Relaxed surfaces of C32Rb2Cs4Te9 (Pmm2)

Miller indices refer to the conventional cell with roughly a = 11.7 Å, b = 17.0 Å, c = 4.9 Å. A slab's termination, or an adsorbate's site, needn't be the most stable one. Unless it was free, the lattice is the bulk crystal's, which may come from another functional.

A (100) slab (32 C, 4 Cs, 2 Rb and 9 Te atoms), relaxed in r2SCAN+rVV10 with the first 6 atoms held:
47
Lattice="4.9104 0 0 0 17.0406 0 0 0 24.7737" pbc="T T F"
Te 2.721 8.52 12.924
Te 2.724 2.691 12.957
Te 2.724 14.349 12.957
Cs 0.256 5.607 13.15
Cs 0.256 11.434 13.15
Rb 0.249 0 13.245
Cs 0.269 5.613 8.296
Cs 0.269 11.428 8.296
Rb 0.286 0 8.369
Te 2.736 2.701 8.479
Te 2.733 8.52 8.475
Te 2.736 14.34 8.479
Te 4.358 2.696 10.729
Te 4.381 8.52 10.71
Te 4.358 14.345 10.729
C 1.432 0.71 16.56
C 3.886 0.71 16.56
C 0.204 1.421 16.561
C 2.659 1.422 16.566
C 0.204 2.84 16.577
C 2.66 2.839 16.583
C 1.432 3.55 16.588
C 3.887 3.55 16.591
C 1.433 4.969 16.605
C 3.887 4.969 16.608
C 0.204 5.681 16.619
C 2.66 5.681 16.61
C 0.204 7.101 16.623
C 2.66 7.1 16.621
C 1.433 7.811 16.619
C 3.887 7.811 16.626
C 1.433 9.23 16.619
C 3.887 9.229 16.626
C 0.204 9.94 16.623
C 2.66 9.94 16.621
C 0.204 11.36 16.619
C 2.66 11.359 16.61
C 1.433 12.071 16.605
C 3.887 12.072 16.608
C 1.432 13.49 16.588
C 3.887 13.49 16.591
C 0.204 14.2 16.577
C 2.66 14.201 16.583
C 0.204 15.619 16.561
C 2.659 15.619 16.566
C 1.432 16.33 16.56
C 3.886 16.331 16.56

A (041) slab (128 C, 16 Cs, 8 Rb and 36 Te atoms), relaxed in r2SCAN+rVV10 with the first 70 atoms held:
188
Lattice="11.7322 0 0 0 26.0033 0 0 0 29.2516" pbc="T T F"
Rb 3.338 10.979 12.421
Rb 8.394 10.979 12.421
C 0 3.246 12.55
C 0 9.746 12.548
C 0 16.247 12.548
C 0 22.749 12.55
C 0 1.853 12.816
C 0 8.353 12.816
C 0 14.855 12.817
C 0 21.357 12.818
Te 3.627 14.582 12.858
Te 8.105 14.582 12.858
Te 5.866 6.137 13.094
C 0 5.57 13.352
C 0 12.072 13.354
Cs 3.434 18.357 13.443
Cs 8.298 18.357 13.443
C 0 18.572 13.353
C 0 25.072 13.351
C 0 4.178 13.623
C 0 10.678 13.623
C 0 17.178 13.622
C 0 23.679 13.622
Te 5.866 13.338 13.901
Te 3.66 22.113 14.04
Te 8.072 22.113 14.04
C 0 1.394 14.159
C 0 7.894 14.157
C 0 14.394 14.157
C 0 20.896 14.158
C 0 0 14.425
C 0 6.5 14.424
C 0 13.003 14.426
C 0 19.504 14.427
Cs 3.434 25.884 14.626
Cs 8.298 25.884 14.626
C 0 3.715 14.963
C 0 10.217 14.964
C 0 16.718 14.964
C 0 23.217 14.962
Te 5.866 20.852 15.135
C 0 2.323 15.231
Te 3.627 3.636 15.228
Te 8.105 3.636 15.228
C 0 8.824 15.23
C 0 15.324 15.229
C 0 21.825 15.229
Rb 3.338 7.27 15.639
Rb 8.394 7.27 15.639
C 0 6.037 15.766
C 0 12.538 15.766
C 0 19.04 15.768
C 0 25.541 15.768
C 0 4.644 16.033
C 0 11.146 16.035
C 0 17.648 16.036
C 0 24.147 16.034
Te 3.627 10.873 16.076
Te 8.105 10.873 16.076
Te 5.866 2.428 16.312
C 0 1.861 16.57
C 0 8.363 16.572
C 0 14.863 16.571
C 0 21.363 16.569
Cs 3.434 14.648 16.661
Cs 8.298 14.648 16.661
C 0 0.469 16.841
C 0 6.969 16.841
C 0 13.469 16.84
C 0 19.97 16.84
Cs 2.797 7.945 7.898
Cs 2.672 21.446 8.303
C 0.21 4.567 8.656
C 0.197 11.066 8.669
C 0.052 17.565 8.669
C 11.565 24.065 8.679
Te 8.392 10.607 8.85
C 0.141 3.349 8.888
C 0.209 9.845 8.888
Te 4.054 11.327 8.916
Rb 2.955 14.79 8.942
C 0.061 16.343 8.881
C 11.562 22.837 8.875
Rb 8.882 14.35 8.953
C 11.706 0.517 9.273
C 0.235 7.016 9.278
C 0.139 13.521 9.268
C 11.723 20.021 9.265
C 0.166 5.657 9.562
C 0.141 12.161 9.558
C 0.016 18.66 9.558
Cs 8.45 21.576 9.561
C 11.636 25.166 9.556
Te 8.186 17.835 9.709
Te 3.803 18.191 9.747
Te 6.051 9.706 9.806
Te 5.462 0.327 9.85
C 0.057 2.757 10.151
C 0.122 9.256 10.155
C 0.043 15.762 10.158
C 11.656 22.263 10.16
C 0.003 1.367 10.389
C 0.117 7.866 10.394
C 0.066 14.368 10.395
C 11.703 20.868 10.392
Te 5.911 16.76 10.779
Te 7.798 25.244 10.823
C 0.064 5.125 10.927
C 0.069 11.622 10.926
C 0.009 18.123 10.925
C 11.665 24.626 10.924
Te 3.536 24.62 10.952
C 0.032 3.726 11.202
C 0.054 10.223 11.202
C 0.015 16.727 11.204
C 11.685 23.228 11.204
Cs 8.426 3.533 11.316
Cs 3.31 3.523 11.393
C 11.716 0.922 11.744
C 0.033 7.424 11.746
C 0.026 13.925 11.748
C 11.726 20.426 11.748
Te 3.642 7.263 11.901
Te 8.058 7.289 11.919
C 0.026 6.037 12.01
C 0.025 12.537 12.008
C 0.001 19.037 12.006
C 11.701 25.538 12.007
Te 5.798 23.476 12.435
Te 5.864 9.662 17.154
Te 3.543 19.421 17.329
C 0.005 4.181 17.38
C 11.718 10.683 17.38
C 11.693 17.185 17.38
Te 5.566 17.632 17.446
C 11.7 23.684 17.379
C 0.002 2.791 17.641
C 11.72 9.296 17.645
C 11.681 15.798 17.642
C 11.696 22.294 17.639
Te 8.102 18.542 17.704
C 0.002 6.495 18.189
C 11.671 12.996 18.186
C 11.655 19.492 18.182
C 11.701 25.993 18.185
Te 8.075 0.095 18.313
Cs 8.324 22.413 18.265
Te 3.576 25.821 18.389
C 0.008 5.097 18.464
C 11.672 11.598 18.461
C 11.626 18.097 18.46
C 11.66 24.596 18.462
C 11.73 2.345 18.999
Rb 3.117 3.431 19.007
Rb 8.649 3.563 19.037
C 11.698 8.854 19.002
C 11.558 15.356 18.993
C 11.612 21.85 18.993
C 11.702 0.953 19.237
Te 3.585 7.084 19.205
Te 8.102 7.13 19.197
C 11.72 7.46 19.242
C 11.563 13.965 19.228
C 11.584 20.459 19.226
Te 5.982 13.958 19.659
C 0.009 4.562 19.837
C 11.612 11.061 19.829
C 11.484 17.568 19.817
C 11.59 24.06 19.83
Te 5.882 25.495 19.807
Cs 3.126 10.782 19.918
Te 4.804 16.381 19.918
Cs 8.424 10.735 20.021
C 0.007 3.198 20.117
C 11.633 9.704 20.123
C 11.402 16.209 20.102
Cs 2.954 22.504 20.123
C 11.559 22.697 20.121
Te 5.854 6.172 20.356
C 11.655 0.355 20.495
C 11.716 6.861 20.499
C 11.461 13.371 20.492
C 11.473 19.862 20.484
C 0 5.649 20.741
C 11.51 12.154 20.739
C 11.376 18.649 20.743
C 11.606 25.146 20.738
Cs 8.667 16.525 21.36

A (131) slab (128 C, 16 Cs, 8 Rb and 36 Te atoms), relaxed in r2SCAN+rVV10 with the first 67 atoms held:
188
Lattice="12.7183 0 0 5.6875 21.7954 0 0 0 30.5461" pbc="T T F"
Rb 15.702 12.376 12.893
Te 4.19 15.812 12.902
Cs 17.683 19.557 12.882
Te 0.43 1.391 13.002
Cs 13.891 5.141 12.973
C 9.387 2.253 13.058
C 10.334 5.886 13.061
Te 2.294 8.779 13.087
C 12.23 13.152 13.061
C 13.179 16.784 13.059
C 9.861 4.624 13.502
C 10.809 8.257 13.501
C 12.705 15.525 13.502
C 13.652 19.157 13.504
C 10.335 6.998 13.946
C 11.283 10.63 13.944
C 13.179 17.893 13.943
C 14.126 21.527 13.946
Te 4.5 0.329 14.334
Te 8.321 14.733 14.254
Cs 9.452 18.386 14.35
C 8.913 2.102 14.386
Cs 5.66 3.97 14.441
Te 6.425 7.701 14.439
C 10.809 9.368 14.386
Rb 7.647 11.159 14.419
C 11.757 13.002 14.389
C 13.652 20.266 14.389
Te 5.629 14.318 14.732
C 8.439 0.841 14.831
C 9.387 4.476 14.831
C 11.283 11.74 14.83
C 12.23 15.371 14.83
Te 7.508 21.695 14.873
Te 3.733 7.328 14.951
C 8.913 3.213 15.272
C 9.861 6.846 15.274
C 11.756 14.111 15.273
C 12.705 17.744 15.273
C 9.387 5.585 15.716
C 10.334 9.216 15.716
C 12.23 16.481 15.716
C 13.179 20.116 15.716
C 7.965 0.69 16.158
C 9.861 7.954 16.157
C 10.809 11.59 16.159
C 12.705 18.856 16.159
Rb 13.806 9.552 16.435
Te 15.012 12.987 16.444
Cs 15.787 16.733 16.423
Cs 11.995 2.317 16.514
Te 16.94 20.363 16.544
C 8.439 3.062 16.602
Te 13.116 5.955 16.629
C 10.334 10.328 16.603
C 11.283 13.96 16.601
C 13.179 21.224 16.6
C 7.965 1.8 17.043
C 8.913 5.433 17.042
C 10.809 12.7 17.044
C 11.756 16.332 17.045
C 8.439 4.173 17.488
C 9.387 7.806 17.486
C 11.283 15.069 17.485
C 12.23 18.703 17.487
Te 6.425 11.909 17.795
Te 8.292 19.301 17.876
Te 12.792 5.16 7.462
Te 16.743 20.006 8.091
C 11.624 1.359 8.468
C 13.954 12.4 8.469
C 13.447 11.307 8.776
Rb 4.985 15.383 8.792
C 10.981 0.227 8.917
C 11.784 3.868 8.888
C 14.863 14.742 8.889
Cs 2.932 8.466 9.094
C 11.337 2.567 9.212
C 14.085 13.613 9.172
C 12.128 6.167 9.263
C 15.389 17.08 9.375
Cs 2.033 2.127 9.461
C 12.585 8.624 9.553
C 11.573 4.97 9.736
Te 4.601 11.834 9.724
C 14.694 15.881 9.726
C 15.568 19.529 9.736
C 12.059 7.375 9.995
C 12.87 11.008 10.016
C 10.194 0.131 10.095
C 15.064 18.249 10.11
C 12.403 9.72 10.424
C 10.598 2.506 10.481
Te 5.934 2.945 10.529
Rb 9.838 13.443 10.458
C 13.387 13.43 10.451
C 15.342 20.679 10.516
Te 4.166 5.009 10.828
Cs 7.611 6.45 10.826
Te 9.987 17.071 10.785
C 10.052 1.274 10.909
C 12.845 12.168 10.872
C 13.885 15.793 10.922
C 10.932 4.878 10.962
Te 8.455 10.153 11.048
Cs 11.441 20.949 10.979
C 10.44 3.622 11.345
C 11.412 7.261 11.31
C 13.318 14.554 11.326
C 14.314 18.167 11.344
Te 5.75 10.068 11.445
C 11.84 9.636 11.745
C 10.874 6.03 11.767
C 13.765 16.92 11.766
C 14.697 20.556 11.776
Te 7.638 16.219 11.859
C 9.435 1.146 12.186
C 11.346 8.383 12.182
C 12.283 12.031 12.186
C 14.203 19.293 12.199
C 9.871 3.503 12.633
C 11.794 10.762 12.616
C 12.733 14.413 12.62
C 14.63 21.683 12.628
Cs 3.887 1.064 17.948
Te 4.517 4.834 17.91
C 8.882 6.544 17.921
C 9.845 10.189 17.939
C 11.765 17.447 17.922
C 12.703 21.065 17.926
Rb 5.752 8.327 17.952
Cs 7.532 15.545 18.143
Te 3.751 11.521 18.249
Te 1.857 4.414 18.32
C 7.448 1.657 18.362
C 9.355 8.921 18.363
C 10.297 12.566 18.376
Te 5.615 18.886 18.354
C 12.222 19.802 18.373
C 6.985 0.387 18.792
C 7.841 4.036 18.783
C 9.801 11.314 18.812
C 10.787 14.916 18.796
C 7.334 2.782 19.22
C 8.258 6.412 19.2
C 11.266 17.311 19.237
C 10.251 13.682 19.259
C 7.682 5.176 19.612
C 8.733 8.805 19.648
C 10.779 16.055 19.622
C 11.692 19.649 19.687
Rb 11.967 6.75 20.025
C 8.131 7.562 20.029
C 6.421 0.244 20.091
Te 0.806 1.057 20.092
C 9.18 11.242 20.109
Cs 13.986 14.023 20.055
C 11.18 18.409 20.133
Cs 15.699 21.405 20.073
Te 15.235 17.569 20.168
Te 11.727 3.089 20.437
C 6.631 2.688 20.485
C 8.621 9.982 20.464
C 11.617 20.778 20.531
Te 3.236 7.278 20.586
C 9.606 13.565 20.579
Te 4.705 16.031 20.701
C 6.826 5.074 20.78
C 6.237 1.377 20.901
Te 14.405 9.495 20.873
C 10.192 15.946 20.874
C 9.001 12.339 20.981
C 6.234 3.844 21.194
C 7.272 7.46 21.19
C 9.607 14.761 21.34
C 10.536 18.322 21.449
C 6.561 6.286 21.471
Rb 3.086 3.592 21.638
C 7.819 9.739 21.589
Cs 5.843 12.406 21.597
C 10.058 17.032 21.759
Cs 7.226 19.27 21.799
C 10.953 20.642 21.779
C 7.233 8.68 21.879
C 10.356 19.503 22.267
Te 5.301 0.824 22.68
Te 4.932 6.533 22.785
Te 9.038 15.749 23.179

A (001) slab (96 C, 12 Cs, 6 Rb and 27 Te atoms), relaxed in r2SCAN+rVV10 with the first 53 atoms held:
141
Lattice="11.7322 0 0 0 17.0406 0 0 0 31.1182" pbc="T T F"
Rb 3.338 0 13.1
Rb 8.394 0 13.1
Cs 3.434 5.607 13.107
Cs 8.298 5.607 13.107
Cs 3.434 11.434 13.107
Cs 8.298 11.434 13.107
C 0 0.711 14.115
C 0 3.549 14.115
C 0 4.97 14.115
C 0 7.811 14.115
C 0 9.23 14.115
C 0 12.071 14.115
C 0 13.492 14.115
C 0 16.329 14.115
C 0 1.422 15.342
C 0 2.84 15.342
C 0 5.682 15.342
C 0 7.101 15.343
C 0 9.939 15.343
C 0 11.359 15.342
C 0 14.201 15.342
C 0 15.618 15.342
Te 3.627 2.691 15.575
Te 8.105 2.691 15.575
Te 3.66 8.52 15.572
Te 8.072 8.52 15.572
Te 3.627 14.349 15.575
Te 8.105 14.349 15.575
C 0 0.71 16.569
C 0 3.55 16.569
C 0 4.968 16.569
C 0 7.812 16.569
C 0 9.229 16.569
C 0 12.072 16.569
C 0 13.491 16.569
C 0 16.33 16.569
Te 5.866 2.664 17.198
Te 5.866 8.52 17.242
Te 5.866 14.376 17.198
C 0 1.421 17.796
C 0 2.841 17.796
C 0 5.681 17.797
C 0 7.103 17.796
C 0 9.938 17.796
C 0 11.36 17.797
C 0 14.199 17.796
C 0 15.619 17.796
Rb 3.338 0 18.011
Rb 8.394 0 18.011
Cs 3.434 5.607 18.018
Cs 8.298 5.607 18.018
Cs 3.434 11.434 18.018
Cs 8.298 11.434 18.018
Cs 8.477 5.691 8.466
Cs 8.477 11.35 8.466
Rb 8.292 0 8.555
C 11.537 0.627 9.28
C 11.573 3.64 9.289
C 11.556 4.893 9.269
C 11.454 7.893 9.283
C 11.454 9.148 9.283
C 11.556 12.148 9.269
C 11.573 13.401 9.289
C 11.537 16.414 9.28
C 11.632 1.434 10.423
C 11.646 2.826 10.425
C 11.615 5.694 10.424
C 11.578 7.089 10.427
C 11.578 9.952 10.427
C 11.615 11.346 10.424
C 11.646 14.214 10.425
C 11.632 15.606 10.423
Te 3.697 2.638 10.634
Te 3.697 14.402 10.634
Te 8.128 2.735 10.745
Te 3.665 8.52 10.68
Te 8.128 14.305 10.745
Te 8.043 8.52 10.769
C 11.689 0.709 11.652
C 11.702 3.551 11.653
C 11.689 4.968 11.652
C 11.652 7.812 11.654
C 11.652 9.228 11.654
C 11.689 12.072 11.652
C 11.702 13.49 11.653
C 11.689 16.331 11.652
Te 5.83 2.655 12.299
Te 5.83 14.385 12.299
Te 5.788 8.52 12.37
C 11.724 1.424 12.884
C 11.727 2.839 12.884
C 11.718 5.683 12.884
C 11.711 7.1 12.884
C 11.711 9.94 12.884
C 11.718 11.358 12.884
C 11.727 14.201 12.884
C 11.724 15.617 12.884
C 11.729 0.709 19.027
C 0.009 3.551 19.026
C 0.014 4.968 19.028
C 0.013 7.813 19.027
C 0.013 9.228 19.027
C 0.014 12.073 19.028
C 0.009 13.489 19.026
C 11.729 16.332 19.027
C 0.012 1.422 20.259
C 0.028 2.838 20.258
C 0.046 5.682 20.26
C 0.044 7.099 20.259
C 0.044 9.941 20.259
C 0.046 11.359 20.26
C 0.028 14.202 20.258
C 0.012 15.619 20.259
Te 3.619 2.656 20.448
Te 8.134 8.52 20.38
Te 3.619 14.385 20.448
Te 8.131 2.649 20.46
Te 3.657 8.52 20.532
Te 8.131 14.391 20.46
C 0.034 0.697 21.487
C 0.076 3.563 21.487
C 0.085 4.954 21.489
C 0.089 7.825 21.486
C 0.089 9.215 21.486
C 0.085 12.086 21.489
C 0.076 13.478 21.487
C 0.034 16.344 21.487
Te 5.91 2.302 21.918
Te 5.91 14.739 21.918
Te 5.982 8.52 21.996
C 0.107 1.498 22.639
C 0.116 2.746 22.619
C 0.141 5.761 22.636
C 0.145 7.008 22.617
C 0.145 10.033 22.617
C 0.141 11.279 22.636
C 0.116 14.294 22.619
C 0.107 15.543 22.639
Rb 2.957 0 22.793
Cs 3.544 5.532 22.829
Cs 3.544 11.509 22.829

A (131) slab (128 C, 16 Cs, 8 Rb and 36 Te atoms), relaxed in r2SCAN+rVV10 with the first 75 atoms held:
188
Lattice="12.7183 0 0 5.6875 21.7954 0 0 0 30.9884" pbc="T T F"
Rb 13.806 9.552 12.893
Te 15.012 12.987 12.902
Cs 15.787 16.733 12.881
Cs 11.995 2.317 12.972
Te 16.94 20.363 13.002
C 8.439 3.062 13.06
Te 13.116 5.955 13.087
C 10.334 10.328 13.06
C 11.283 13.96 13.059
C 13.179 21.224 13.058
C 7.965 1.8 13.501
C 8.913 5.433 13.5
C 10.809 12.7 13.502
C 11.756 16.332 13.503
C 8.439 4.173 13.945
C 9.387 7.806 13.944
C 11.283 15.069 13.943
C 12.23 18.703 13.945
Te 6.425 11.909 14.253
Cs 7.556 15.562 14.349
Te 8.292 19.301 14.334
Cs 3.764 1.146 14.441
Te 4.529 4.877 14.439
C 8.913 6.543 14.386
Rb 5.751 8.335 14.419
C 9.861 10.178 14.389
C 11.756 17.442 14.388
C 12.705 21.073 14.385
Te 3.733 11.494 14.731
C 7.491 1.652 14.831
C 9.387 8.916 14.829
C 10.335 12.547 14.829
C 12.23 19.812 14.83
Te 5.612 18.871 14.872
Te 1.837 4.504 14.95
C 7.017 0.389 15.272
C 7.965 4.022 15.273
C 9.861 11.286 15.273
C 10.809 14.92 15.272
C 7.491 2.761 15.715
C 8.439 6.392 15.715
C 10.334 13.657 15.716
C 11.283 17.292 15.716
C 7.965 5.13 16.157
C 8.913 8.766 16.158
C 10.809 16.032 16.159
C 11.756 19.661 16.158
Rb 11.91 6.728 16.434
Te 13.116 10.163 16.443
Cs 13.891 13.909 16.423
Te 15.044 17.539 16.543
Cs 15.787 21.288 16.514
C 6.543 0.238 16.602
Te 11.22 3.131 16.628
C 8.439 7.504 16.602
C 9.387 11.136 16.6
C 11.283 18.4 16.599
C 7.017 2.609 17.042
C 8.913 9.876 17.043
C 9.861 13.508 17.044
C 11.756 20.771 17.043
C 6.543 1.349 17.487
C 7.491 4.981 17.485
C 9.387 12.245 17.484
C 10.334 15.879 17.487
Te 4.529 9.085 17.795
C 7.017 3.719 17.927
C 7.965 7.354 17.93
Cs 5.66 12.738 17.891
C 9.86 14.618 17.93
Te 6.396 16.477 17.875
C 10.809 18.249 17.926
Te 2.633 2.053 17.98
Rb 3.855 5.511 17.96
Cs 7.556 20.117 17.982
Rb 11.381 13.308 7.129
Te 14.475 11.49 7.451
Te 14.05 17.31 7.73
Te 12.088 3.216 7.947
Te 14.997 14.56 7.939
C 12.603 9.429 8.719
C 9.737 1.015 8.924
C 12.071 8.34 9.034
Te 0.757 1.108 9.109
C 13.18 11.815 9.07
C 14.827 21.763 9.223
Cs 16.883 19.216 9.332
C 10.59 3.337 9.417
C 12.508 10.638 9.42
C 13.42 14.293 9.351
Cs 1.535 5.871 9.479
Te 4.525 15.236 9.499
C 13.385 16.764 9.645
C 9.846 2.192 9.677
C 11.046 5.722 9.782
C 12.939 13.017 9.768
C 13.628 19.158 9.917
C 13.082 15.473 10.078
C 10.427 4.518 10.18
C 11.261 8.122 10.163
C 13.215 17.913 10.432
C 14.137 21.503 10.418
C 10.743 6.857 10.551
C 11.664 10.542 10.571
Rb 4.844 11.728 10.721
Te 2.654 2.168 10.807
C 13.604 20.243 10.803
C 9.082 2.069 10.905
Te 6.725 8.579 10.875
Cs 10.037 20.288 10.876
Cs 6.012 4.873 10.958
C 11.079 9.3 10.95
C 12.091 12.936 10.953
Te 4.046 8.152 11.126
C 8.47 0.839 11.289
C 12.405 15.344 11.347
C 9.617 4.424 11.372
C 11.513 11.704 11.37
C 9.027 3.194 11.768
C 10.024 6.8 11.789
C 11.907 14.085 11.775
C 12.705 17.752 11.751
C 9.494 5.559 12.212
C 10.411 9.198 12.207
C 12.265 16.477 12.187
C 13.154 20.121 12.165
C 7.954 0.697 12.615
C 9.92 7.937 12.633
C 10.855 11.587 12.632
C 12.69 18.864 12.618
Te 14.576 8.598 18.151
C 7.453 6.098 18.359
C 8.397 9.738 18.377
Te 16.447 15.999 18.371
C 10.329 16.982 18.372
C 11.239 20.636 18.359
Te 12.896 2.79 18.713
C 5.958 1.217 18.783
C 7.91 8.472 18.809
C 8.88 12.103 18.79
C 10.774 19.368 18.789
C 6.377 3.59 19.201
C 8.345 10.869 19.249
C 9.373 14.492 19.245
C 11.133 21.759 19.217
C 5.806 2.356 19.609
C 6.805 5.978 19.626
C 8.878 13.237 19.627
C 9.806 16.833 19.69
Cs 11.703 10.643 19.927
C 6.199 4.746 20.015
Rb 9.546 3.999 20.147
C 7.273 8.368 20.089
C 9.3 15.591 20.142
Cs 13.463 17.671 20.1
C 10.205 19.23 20.084
Te 9.324 0.317 20.167
Te 12.021 0.342 20.184
Te 13.982 13.754 20.282
C 6.668 7.125 20.456
C 9.718 17.968 20.526
C 10.452 21.666 20.49
Te 12.097 6.711 20.562
C 7.731 10.791 20.568
C 4.951 2.28 20.778
C 7.16 9.537 20.926
C 8.294 13.139 20.878
C 10.021 20.368 20.888
Te 1.589 5.101 20.969
C 5.251 4.672 21.104
C 4.422 1.026 21.237
C 7.704 11.953 21.347
Te 3.828 13.688 21.304
C 4.558 3.476 21.439
Cs 3.061 10.067 21.37
C 8.658 15.51 21.456
C 5.771 7.017 21.591
Cs 5.541 17.083 21.624
C 4.999 5.877 21.809
C 8.163 14.223 21.76
C 9.054 17.833 21.773
C 6.372 9.274 22.058
C 5.732 8.234 22.278
C 8.489 16.687 22.278
Te 8.993 19.851 22.622
Rb 2.432 2.168 23.042
Te 3.3 6.081 23.029
Te 7.079 12.974 23.138

A (001) slab (96 C, 12 Cs, 6 Rb and 27 Te atoms), relaxed in r2SCAN+rVV10 with the first 47 atoms held:
141
Lattice="11.7322 0 0 0 17.0406 0 0 0 30.1039" pbc="T T F"
C 0 0.711 13.101
C 0 3.549 13.1
C 0 4.97 13.101
C 0 7.811 13.101
C 0 9.23 13.101
C 0 12.071 13.101
C 0 13.492 13.1
C 0 16.329 13.101
C 0 1.422 14.328
C 0 2.84 14.328
C 0 5.682 14.328
C 0 7.101 14.329
C 0 9.939 14.329
C 0 11.359 14.328
C 0 14.201 14.328
C 0 15.618 14.328
Te 3.627 2.691 14.561
Te 8.105 2.691 14.561
Te 3.66 8.52 14.558
Te 8.072 8.52 14.558
Te 3.627 14.349 14.561
Te 8.105 14.349 14.561
C 0 0.71 15.554
C 0 3.55 15.555
C 0 4.968 15.555
C 0 7.812 15.555
C 0 9.229 15.555
C 0 12.072 15.555
C 0 13.491 15.555
C 0 16.33 15.554
Te 5.866 2.664 16.184
Te 5.866 8.52 16.228
Te 5.866 14.376 16.184
C 0 1.421 16.782
C 0 2.841 16.782
C 0 5.681 16.782
C 0 7.103 16.782
C 0 9.938 16.782
C 0 11.36 16.782
C 0 14.199 16.782
C 0 15.619 16.782
Rb 3.338 0 16.996
Rb 8.394 0 16.996
Cs 3.434 5.607 17.003
Cs 8.298 5.607 17.003
Cs 3.434 11.434 17.003
Cs 8.298 11.434 17.003
C 0 0.616 8.286
C 0 3.645 8.287
C 0 4.875 8.288
C 0 7.906 8.29
C 0 9.135 8.29
C 0 12.165 8.288
C 0 13.395 8.287
C 0 16.425 8.286
C 0 1.436 9.406
Te 3.663 1.812 9.356
Te 8.07 1.812 9.356
C 0 2.824 9.407
C 0 5.698 9.407
C 0 7.087 9.411
C 0 9.954 9.411
C 0 11.343 9.407
C 0 14.217 9.407
Te 3.663 15.228 9.356
Te 8.07 15.228 9.356
C 0 15.605 9.406
Te 3.706 8.52 9.943
Te 8.027 8.52 9.943
C 0 0.708 10.638
C 0 3.551 10.638
C 0 4.968 10.639
C 0 7.813 10.642
C 0 9.228 10.642
C 0 12.072 10.639
C 0 13.49 10.638
C 0 16.332 10.638
Te 5.866 2.034 10.862
Te 5.866 15.006 10.862
Te 5.866 8.52 11.597
Cs 3.44 5.253 11.696
Cs 8.293 5.253 11.696
Cs 3.44 11.788 11.696
Cs 8.293 11.788 11.696
C 0 1.422 11.869
C 0 2.838 11.87
C 0 5.684 11.871
C 0 7.101 11.871
C 0 9.939 11.871
C 0 11.356 11.871
C 0 14.202 11.87
C 0 15.618 11.869
Rb 3.094 0 12.367
Rb 8.638 0 12.367
C 0 0.709 18.013
C 0 3.551 18.013
C 0 4.968 18.013
C 0 7.813 18.013
C 0 9.228 18.013
C 0 12.073 18.013
C 0 13.489 18.013
C 0 16.332 18.013
C 0 1.422 19.247
C 0 2.841 19.248
C 0 5.68 19.248
C 0 7.102 19.248
C 0 9.939 19.248
C 0 11.36 19.248
C 0 14.2 19.248
C 0 15.619 19.247
Te 3.596 2.682 19.529
Te 8.136 2.682 19.529
Te 3.596 14.358 19.529
Te 8.136 14.358 19.529
Te 3.615 8.52 19.621
Te 8.117 8.52 19.621
C 0 0.704 20.477
C 0 3.557 20.481
C 0 4.96 20.479
C 0 7.82 20.478
C 0 9.22 20.478
C 0 12.081 20.479
C 0 13.484 20.481
C 0 16.337 20.477
Te 5.866 2.607 21.075
Te 5.866 14.433 21.075
Te 5.866 8.52 21.186
C 0 2.766 21.65
C 0 7.027 21.646
C 0 10.014 21.646
C 0 14.275 21.65
C 0 1.484 21.666
C 0 5.747 21.662
C 0 11.294 21.662
C 0 15.557 21.666
Rb 2.847 0 21.79
Rb 8.885 0 21.79
Cs 3.184 5.55 21.854
Cs 8.548 5.55 21.854
Cs 3.184 11.49 21.854
Cs 8.548 11.49 21.854
